Relaxed point defects in Bi2GeTe4 (R-3m)

Each is one defect in a periodic cell, named by the atoms that it adds and removes. Nearby atoms may have rearranged, and its site needn't be the most stable one. Unless it was free, the lattice is the bulk crystal's, which may come from another functional.

One Te vacancy (Bi14Ge7Te27), relaxed in r2SCAN+rVV10:
48
Lattice="-10.8385 3.7546 0 -2.1677 11.2636 0 0 -5.0061 -13.9742" pbc="T T T"
Ge -2.165 -1.231 -13.956
Ge -4.335 2.499 -13.973
Ge -10.826 6.188 -13.917
Ge -6.562 6.335 -13.903
Te -8.652 0.037 -12.343
Te -4.317 0.014 -12.293
Te -10.815 3.737 -12.279
Te -2.148 3.747 -12.307
Te -6.48 3.787 -12.263
Te -8.682 7.534 -12.257
Te -4.303 7.546 -12.307
Bi -4.359 5.017 -10.319
Bi -6.513 1.262 -10.165
Bi -8.73 5.028 -10.17
Bi -11.058 8.997 -10.212
Bi -10.757 0.89 -10.143
Bi -2.153 1.214 -10.135
Bi -6.514 8.777 -10.148
Te -8.705 2.458 -8.451
Te -10.862 6.371 -8.455
Te -2.079 -1.332 -8.431
Te -4.301 2.559 -8.446
Te -6.449 6.248 -8.445
Te -8.716 10.021 -8.44
Te -4.352 -0.008 -5.569
Te -10.842 3.739 -5.553
Te -4.306 7.475 -5.559
Te -6.525 3.765 -5.545
Te -2.178 3.784 -5.532
Te -8.678 7.495 -5.541
Te -10.879 11.25 -5.536
Bi -2.148 1.217 -3.807
Bi -6.493 1.259 -3.794
Bi -4.326 5.021 -3.761
Bi -6.48 8.743 -3.794
Bi -10.821 8.755 -3.768
Bi -8.662 4.984 -3.744
Bi -2.151 8.762 -3.732
Te -10.856 6.272 -1.655
Te -2.158 6.255 -1.652
Te -4.34 10.023 -1.654
Te -8.654 2.515 -1.649
Te -4.349 2.493 -1.639
Te -6.502 6.28 -1.648
Te -8.642 10.013 -1.634
Ge -6.454 3.724 -0.022
Ge -8.722 7.543 -0.036
Ge -2.179 11.245 -0.009

One Te vacancy (Bi14Ge7Te27, charge +1, atomic moments summing to 0.6 μB), loosely relaxed in r2SCAN+rVV10:
48
Lattice="-10.8385 3.7546 0 -2.1677 11.2636 0 0 -5.0061 -13.9742" pbc="T T T"
Ge -2.207 -1.27 -13.968
Ge -4.335 2.468 -13.958
Ge -12.999 10.02 -13.925
Te -8.648 0.017 -12.322
Te -4.326 -0.002 -12.287
Te -2.181 3.739 -12.319
Te -4.349 7.526 -12.314
Te -10.816 3.684 -12.224
Te -6.45 3.794 -12.229
Te -8.736 7.532 -12.201
Bi -10.827 1.334 -10.289
Bi -4.322 5.024 -10.254
Bi -10.824 8.757 -10.286
Bi -6.515 1.244 -10.153
Bi -6.486 8.774 -10.151
Bi -2.191 1.286 -10.147
Bi -8.658 5.023 -10.136
Te -2.108 -1.244 -8.418
Te -8.678 2.475 -8.408
Te -4.322 2.55 -8.418
Te -10.83 6.309 -8.434
Te -6.436 6.269 -8.414
Te -8.688 9.993 -8.429
Te -4.367 -0.012 -5.555
Te -10.862 3.742 -5.551
Te -8.698 7.496 -5.555
Te -4.327 7.478 -5.556
Te -6.531 3.738 -5.548
Te -2.181 3.763 -5.524
Te -10.893 11.209 -5.533
Bi -6.502 1.235 -3.779
Bi -2.165 1.231 -3.789
Bi -8.669 5.015 -3.811
Bi -4.332 4.992 -3.78
Bi -2.144 8.737 -3.786
Bi -6.493 8.755 -3.796
Bi -10.82 8.734 -3.731
Te -4.345 2.49 -1.651
Te -2.178 6.258 -1.653
Te -8.686 2.496 -1.626
Te -10.847 6.249 -1.631
Te -6.521 6.252 -1.648
Te -8.684 10.008 -1.633
Te -4.368 10.009 -1.632
Ge -10.87 11.339 -0.087
Ge -6.481 3.815 -0.015
Ge -8.706 7.474 -0.039
Ge -6.412 11.261 -0.031
